Relaxed crystal structures

BaHfF6 (Cmme), relaxed in HSE06:
{"group": "Cmme", "cell": {"a": 7.638, "b": 11.37, "c": 5.555}, "sites": [["Ba", "4g", 0, 0.25, 0.4448], ["Hf", "4a", 0.25, 0, 0], ["F", "8m", 0, 0.0704, 0.1472], ["F", "16o", 0.1929, 0.1243, 0.7508]]}

CaHfF6 (Fm-3m), relaxed in HSE06:
{"group": "Fm-3m", "cell": {"a": 8.533}, "sites": [["Ca", "4b", 0.5, 0.5, 0.5], ["Hf", "4a", 0, 0, 0], ["F", "24e", 0.2348, 0, 0]]}

CdSnF6 (R-3), relaxed in HSE06:
{"group": "R-3", "cell": {"a": 5.68, "c": 14.583}, "sites": [["Cd", "3b", 0, 0, 0.5], ["Sn", "3a", 0, 0, 0], ["F", "18f", 0.2425, 0.3107, 0.078]]}

SrHfF6 (P-31c), relaxed in HSE06:
{"group": "P-31c", "cell": {"a": 6.022, "c": 10.628}, "sites": [["Sr", "2c", "1/3", "2/3", 0.25], ["Hf", "2b", 0, 0, 0], ["F", "12i", 0.2105, 0.3066, 0.1092]]}

CaHfF6 (P-31c), relaxed in HSE06:
{"group": "P-31c", "cell": {"a": 5.725, "c": 10.26}, "sites": [["Ca", "2c", "1/3", "2/3", 0.25], ["Hf", "2b", 0, 0, 0], ["F", "12i", 0.2348, 0.3173, 0.1135]]}

HgHfF6 (R-3), relaxed in HSE06:
{"group": "R-3", "cell": {"a": 6.074, "c": 14.87}, "sites": [["Hg", "3b", 0, 0, 0.5], ["Hf", "3a", 0, 0, 0], ["F", "18f", 0.1781, 0.31, 0.0776]]}

HgHfF6 (P-31c), relaxed in HSE06:
{"group": "P-31c", "cell": {"a": 5.707, "c": 10.369}, "sites": [["Hg", "2c", "1/3", "2/3", 0.25], ["Hf", "2b", 0, 0, 0], ["F", "12i", 0.2433, 0.3149, 0.1122]]}

PbHfF6 (P-31c), relaxed in HSE06:
{"group": "P-31c", "cell": {"a": 5.78, "c": 10.707}, "sites": [["Hf", "2c", "1/3", "2/3", 0.25], ["Pb", "2b", 0, 0, 0], ["F", "12i", 0.3029, 0.3727, 0.1391]]}

SrHfF6 (P-31c), relaxed in HSE06:
{"group": "P-31c", "cell": {"a": 5.753, "c": 10.599}, "sites": [["Hf", "2c", "1/3", "2/3", 0.25], ["Sr", "2b", 0, 0, 0], ["F", "12i", 0.296, 0.3694, 0.1375]]}

HgHfF6 (P42/m), relaxed in HSE06:
{"group": "P4_2/m", "cell": {"a": 5.293, "c": 7.497}, "sites": [["Hf", "2e", 0, 0, 0.25], ["Hg", "2b", 0.5, 0.5, 0], ["F", "4j", 0.1674, 0.1472, 0], ["F", "8k", 0.2436, 0.7216, 0.1831]]}
